Relaxed structures from a DFT study of CCHCHCC adsorbed on Rh(211)

They can include metastable forms and reference structures, such as a clean host or a free molecule. Learned potentials proposed many of the starting structures, and made any amorphous part.

A slab (C5H2Rh72), relaxed in rev-vdW-DF2 with the first 36 atoms held:
79
Lattice="10.4379 0 0 -2.0876 10.227 0 0 0 25" pbc="T T F"
Rh 9.394 0.852 6
Rh 7.307 2.557 6
Rh 5.219 4.261 6
Rh 3.131 5.966 6
Rh 1.044 7.67 6
Rh -1.044 9.375 6
Rh 3.479 0 6.778
Rh 1.392 1.704 6.778
Rh -0.696 3.409 6.778
Rh 7.654 5.114 6.778
Rh 5.567 6.818 6.778
Rh 3.479 8.523 6.778
Rh 5.915 0.852 7.556
Rh 3.827 2.557 7.556
Rh 1.74 4.261 7.556
Rh -0.348 5.966 7.556
Rh 8.002 7.67 7.556
Rh 5.915 9.375 7.556
Rh 0 0 8.334
Rh 8.35 1.704 8.334
Rh 6.263 3.409 8.334
Rh 4.175 5.114 8.334
Rh 2.088 6.818 8.334
Rh 0 8.523 8.334
Rh 2.436 0.852 9.112
Rh 0.348 2.557 9.112
Rh 8.698 4.261 9.112
Rh 6.611 5.966 9.112
Rh 4.523 7.67 9.112
Rh 2.436 9.375 9.112
Rh 6.959 0 9.89
Rh 4.871 1.704 9.89
Rh 2.783 3.409 9.89
Rh 0.696 5.114 9.89
Rh -1.392 6.818 9.89
Rh 6.959 8.523 9.89
Rh 9.393 0.845 10.638
Rh 7.307 2.527 10.619
Rh 5.221 4.241 10.619
Rh 3.115 5.956 10.637
Rh 1.019 7.665 10.64
Rh -1.047 9.375 10.639
Rh 1.375 1.688 11.4
Rh 9.718 3.387 11.399
Rh 7.636 5.097 11.408
Rh 5.552 6.807 11.417
Rh 3.457 8.5 11.424
Rh 1.376 10.209 11.408
Rh 5.91 0.863 12.193
Rh 3.824 2.551 12.174
Rh 1.72 4.253 12.176
Rh -0.339 5.97 12.187
Rh 7.997 7.675 12.175
Rh 5.919 9.378 12.18
Rh 8.338 1.698 13.017
Rh 6.305 3.379 13.003
Rh 4.15 5.138 13.048
Rh 0.002 8.529 13.036
Rh 8.344 10.22 13.034
Rh 2.047 6.841 13.08
Rh 2.411 0.837 13.697
Rh 0.304 2.535 13.693
Rh 8.742 4.252 13.713
Rh 2.408 9.439 13.725
Rh 6.628 5.931 13.861
Rh 4.476 7.699 13.864
Rh 9.021 6.784 14.414
Rh 6.916 8.475 14.41
Rh 4.822 10.215 14.428
Rh 4.878 1.769 14.541
Rh 2.666 3.295 14.486
C 5.484 4.426 14.468
Rh 0.658 5.071 14.468
C 3.277 6.224 14.523
C 4.642 3.704 15.329
C 2.905 5.507 15.719
C 3.566 4.277 16.127
H 2.284 6.022 16.464
H 3.315 3.857 17.104

A slab (C5H2Rh72), relaxed in rev-vdW-DF2 with the first 36 atoms held:
79
Lattice="10.4379 0 0 -2.0876 10.227 0 0 0 25" pbc="T T F"
Rh 9.394 0.852 6
Rh 7.307 2.557 6
Rh 5.219 4.261 6
Rh 3.131 5.966 6
Rh 1.044 7.67 6
Rh -1.044 9.375 6
Rh 3.479 0 6.778
Rh 1.392 1.704 6.778
Rh -0.696 3.409 6.778
Rh 7.654 5.114 6.778
Rh 5.567 6.818 6.778
Rh 3.479 8.523 6.778
Rh 5.915 0.852 7.556
Rh 3.827 2.557 7.556
Rh 1.74 4.261 7.556
Rh -0.348 5.966 7.556
Rh 8.002 7.67 7.556
Rh 5.915 9.375 7.556
Rh 0 0 8.334
Rh 8.35 1.704 8.334
Rh 6.263 3.409 8.334
Rh 4.175 5.114 8.334
Rh 2.088 6.818 8.334
Rh 0 8.523 8.334
Rh 2.436 0.852 9.112
Rh 0.348 2.557 9.112
Rh 8.698 4.261 9.112
Rh 6.611 5.966 9.112
Rh 4.523 7.67 9.112
Rh 2.436 9.375 9.112
Rh 6.959 0 9.89
Rh 4.871 1.704 9.89
Rh 2.783 3.409 9.89
Rh 0.696 5.114 9.89
Rh -1.392 6.818 9.89
Rh 6.959 8.523 9.89
Rh 7.306 2.556 10.646
Rh 3.123 5.947 10.646
Rh 1.037 7.662 10.639
Rh -1.061 9.363 10.646
Rh 9.377 0.841 10.657
Rh 5.211 4.242 10.657
Rh 1.372 1.682 11.393
Rh 9.725 3.389 11.404
Rh 7.638 5.093 11.404
Rh 5.549 6.794 11.393
Rh 3.464 8.504 11.41
Rh 1.377 10.208 11.41
Rh 5.917 0.855 12.181
Rh 3.832 2.544 12.182
Rh 1.738 4.258 12.185
Rh -0.359 5.952 12.154
Rh 8 7.668 12.185
Rh 5.901 9.377 12.182
Rh 8.344 1.711 13.043
Rh 6.271 3.404 13.043
Rh 4.17 5.098 13.027
Rh 2.104 6.812 13.033
Rh -0.009 8.538 13.033
Rh 8.336 10.219 13.027
Rh 2.376 0.887 13.696
Rh 0.329 2.547 13.695
Rh 8.697 4.26 13.715
Rh 6.605 5.946 13.694
Rh 4.569 7.619 13.696
Rh 2.4 9.331 13.8
Rh 2.735 3.373 14.422
Rh 6.933 8.468 14.422
Rh 4.815 1.709 14.497
Rh 0.685 5.121 14.455
Rh -1.382 6.809 14.455
Rh 4.886 10.173 14.497
C 0.687 7.232 14.631
C 1.478 8.203 15.247
C 5.231 0.015 15.453
C 1.805 8.607 16.562
C 2.681 9.678 16.678
H 1.384 8.093 17.431
H 3.006 10.077 17.644

A slab (C5H2Rh72), relaxed in rev-vdW-DF2 with the first 36 atoms held:
79
Lattice="10.4379 0 0 -2.0876 10.227 0 0 0 25" pbc="T T F"
Rh 9.394 0.852 6
Rh 7.307 2.557 6
Rh 5.219 4.261 6
Rh 3.131 5.966 6
Rh 1.044 7.67 6
Rh -1.044 9.375 6
Rh 3.479 0 6.778
Rh 1.392 1.704 6.778
Rh -0.696 3.409 6.778
Rh 7.654 5.114 6.778
Rh 5.567 6.818 6.778
Rh 3.479 8.523 6.778
Rh 5.915 0.852 7.556
Rh 3.827 2.557 7.556
Rh 1.74 4.261 7.556
Rh -0.348 5.966 7.556
Rh 8.002 7.67 7.556
Rh 5.915 9.375 7.556
Rh 0 0 8.334
Rh 8.35 1.704 8.334
Rh 6.263 3.409 8.334
Rh 4.175 5.114 8.334
Rh 2.088 6.818 8.334
Rh 0 8.523 8.334
Rh 2.436 0.852 9.112
Rh 0.348 2.557 9.112
Rh 8.698 4.261 9.112
Rh 6.611 5.966 9.112
Rh 4.523 7.67 9.112
Rh 2.436 9.375 9.112
Rh 6.959 0 9.89
Rh 4.871 1.704 9.89
Rh 2.783 3.409 9.89
Rh 0.696 5.114 9.89
Rh -1.392 6.818 9.89
Rh 6.959 8.523 9.89
Rh 9.384 0.846 10.64
Rh 7.291 2.548 10.64
Rh 5.219 4.263 10.639
Rh 3.123 5.951 10.65
Rh 1.034 7.647 10.642
Rh -1.051 9.364 10.63
Rh 1.38 1.69 11.406
Rh 9.726 3.375 11.436
Rh 7.639 5.087 11.411
Rh 5.546 6.793 11.409
Rh 3.459 8.491 11.402
Rh 1.375 10.199 11.395
Rh 5.901 0.853 12.172
Rh 3.823 2.569 12.167
Rh 1.704 4.224 12.207
Rh -0.354 5.958 12.19
Rh 7.987 7.656 12.164
Rh 5.899 9.359 12.152
Rh 0.01 0.027 13.027
Rh 8.34 1.703 13.029
Rh 6.265 3.408 13.03
Rh 4.175 5.111 13.039
Rh 2.083 6.803 13.035
Rh 0.001 8.504 13.026
Rh 8.685 4.289 13.717
Rh 6.599 5.949 13.708
Rh 4.506 7.642 13.698
Rh 2.43 9.333 13.688
Rh 2.528 0.82 13.761
Rh 0.341 2.547 13.991
Rh 4.868 1.659 14.416
Rh 2.809 3.41 14.422
Rh 0.654 5.111 14.438
Rh 4.823 10.189 14.433
Rh 9.015 6.848 14.471
Rh 6.958 8.586 14.48
C 8.831 0.495 14.623
C -1.341 8.907 14.639
C 1.125 0.012 14.92
C 9.583 1.357 15.524
C 0.537 1.118 15.686
H 9.04 2.002 16.224
H 1.087 1.529 16.536

A slab (C5H2Rh72), relaxed in rev-vdW-DF2 with the first 36 atoms held:
79
Lattice="10.4379 0 0 -2.0876 10.227 0 0 0 25" pbc="T T F"
Rh 9.394 0.852 6
Rh 7.307 2.557 6
Rh 5.219 4.261 6
Rh 3.131 5.966 6
Rh 1.044 7.67 6
Rh -1.044 9.375 6
Rh 3.479 0 6.778
Rh 1.392 1.704 6.778
Rh -0.696 3.409 6.778
Rh 7.654 5.114 6.778
Rh 5.567 6.818 6.778
Rh 3.479 8.523 6.778
Rh 5.915 0.852 7.556
Rh 3.827 2.557 7.556
Rh 1.74 4.261 7.556
Rh -0.348 5.966 7.556
Rh 8.002 7.67 7.556
Rh 5.915 9.375 7.556
Rh 0 0 8.334
Rh 8.35 1.704 8.334
Rh 6.263 3.409 8.334
Rh 4.175 5.114 8.334
Rh 2.088 6.818 8.334
Rh 0 8.523 8.334
Rh 2.436 0.852 9.112
Rh 0.348 2.557 9.112
Rh 8.698 4.261 9.112
Rh 6.611 5.966 9.112
Rh 4.523 7.67 9.112
Rh 2.436 9.375 9.112
Rh 6.959 0 9.89
Rh 4.871 1.704 9.89
Rh 2.783 3.409 9.89
Rh 0.696 5.114 9.89
Rh -1.392 6.818 9.89
Rh 6.959 8.523 9.89
Rh 9.396 0.841 10.642
Rh 7.317 2.534 10.624
Rh 5.217 4.25 10.623
Rh 3.118 5.959 10.648
Rh 1.04 7.672 10.643
Rh -1.045 9.372 10.651
Rh 1.372 1.686 11.413
Rh 9.712 3.394 11.418
Rh 7.642 5.113 11.404
Rh 5.561 6.805 11.409
Rh 3.467 8.497 11.442
Rh 1.375 10.21 11.414
Rh 5.915 0.847 12.19
Rh 3.821 2.543 12.188
Rh 1.712 4.258 12.18
Rh -0.364 5.981 12.174
Rh 7.988 7.656 12.183
Rh 5.915 9.358 12.18
Rh 6.272 3.356 12.918
Rh 4.137 5.097 12.936
Rh 8.367 1.654 13.009
Rh 2.038 6.836 13.012
Rh -0.004 8.535 13.047
Rh -2.083 10.22 13.044
Rh 2.441 0.872 13.728
Rh 0.331 2.54 13.715
Rh 2.418 9.416 13.728
Rh 8.715 4.216 13.815
Rh 6.577 5.932 13.913
Rh 4.465 7.652 13.853
Rh 0.636 5.092 14.423
Rh 9.04 6.823 14.431
Rh 6.954 8.518 14.431
Rh 4.845 10.179 14.424
Rh 4.963 1.784 14.539
Rh 2.723 3.462 14.476
C 6.938 4.09 14.657
C 4.671 5.878 14.743
C 4.142 4.681 15.235
C 6.225 3.309 15.647
C 4.844 3.595 15.922
H 6.804 2.722 16.37
H 4.424 3.253 16.873

A slab (C5H2Rh72), relaxed in rev-vdW-DF2 with the first 36 atoms held:
79
Lattice="10.4379 0 0 -2.0876 10.227 0 0 0 25" pbc="T T F"
Rh 9.394 0.852 6
Rh 7.307 2.557 6
Rh 5.219 4.261 6
Rh 3.131 5.966 6
Rh 1.044 7.67 6
Rh -1.044 9.375 6
Rh 3.479 0 6.778
Rh 1.392 1.704 6.778
Rh -0.696 3.409 6.778
Rh 7.654 5.114 6.778
Rh 5.567 6.818 6.778
Rh 3.479 8.523 6.778
Rh 5.915 0.852 7.556
Rh 3.827 2.557 7.556
Rh 1.74 4.261 7.556
Rh -0.348 5.966 7.556
Rh 8.002 7.67 7.556
Rh 5.915 9.375 7.556
Rh 0 0 8.334
Rh 8.35 1.704 8.334
Rh 6.263 3.409 8.334
Rh 4.175 5.114 8.334
Rh 2.088 6.818 8.334
Rh 0 8.523 8.334
Rh 2.436 0.852 9.112
Rh 0.348 2.557 9.112
Rh 8.698 4.261 9.112
Rh 6.611 5.966 9.112
Rh 4.523 7.67 9.112
Rh 2.436 9.375 9.112
Rh 6.959 0 9.89
Rh 4.871 1.704 9.89
Rh 2.783 3.409 9.89
Rh 0.696 5.114 9.89
Rh -1.392 6.818 9.89
Rh 6.959 8.523 9.89
Rh 9.378 0.851 10.629
Rh 7.279 2.548 10.639
Rh 3.132 5.96 10.647
Rh -1.038 9.354 10.631
Rh 5.212 4.247 10.663
Rh 1.036 7.65 10.65
Rh 1.392 1.695 11.399
Rh 9.73 3.382 11.411
Rh 7.629 5.08 11.422
Rh 5.546 6.793 11.403
Rh 3.455 8.504 11.417
Rh 1.363 10.21 11.434
Rh 5.892 0.841 12.162
Rh 3.811 2.546 12.194
Rh 1.763 4.262 12.169
Rh -0.341 5.962 12.176
Rh 7.994 7.665 12.185
Rh 5.91 9.357 12.167
Rh 8.31 10.19 12.906
Rh 8.376 1.75 13.006
Rh 4.19 5.097 13.043
Rh 2.103 6.816 13.031
Rh 0.01 8.491 13.011
Rh 6.291 3.425 13.177
Rh 8.742 4.325 13.736
Rh 6.609 6.011 13.724
Rh 4.539 7.647 13.709
Rh 2.387 9.358 13.716
Rh 0.343 2.579 13.798
Rh 2.338 0.777 13.872
Rh 2.786 3.4 14.435
Rh 0.7 5.097 14.417
Rh 9.039 6.82 14.422
Rh 4.79 1.669 14.49
Rh 6.998 8.587 14.488
Rh 4.791 10.117 14.465
C 0.44 0.785 14.652
C 6.723 2.154 14.708
C 7.975 1.62 15.001
C 9.97 0.159 15.614
C 8.628 0.686 15.86
H 8.344 9.858 16.459
H 8.215 0.528 16.862
